Relaxed crystal structures

FeP2S2 (P21/c), relaxed in r2SCAN:
{"group": "P2_1/c", "cell": {"a": 4.845, "b": 4.775, "c": 6.552, "beta": 106.04}, "sites": [["Fe", "2a", 0, 0, 0], ["P", "4e", 0.2174, 0.3266, 0.2557], ["S", "4e", 0.3384, 0.6926, 0.091]]}
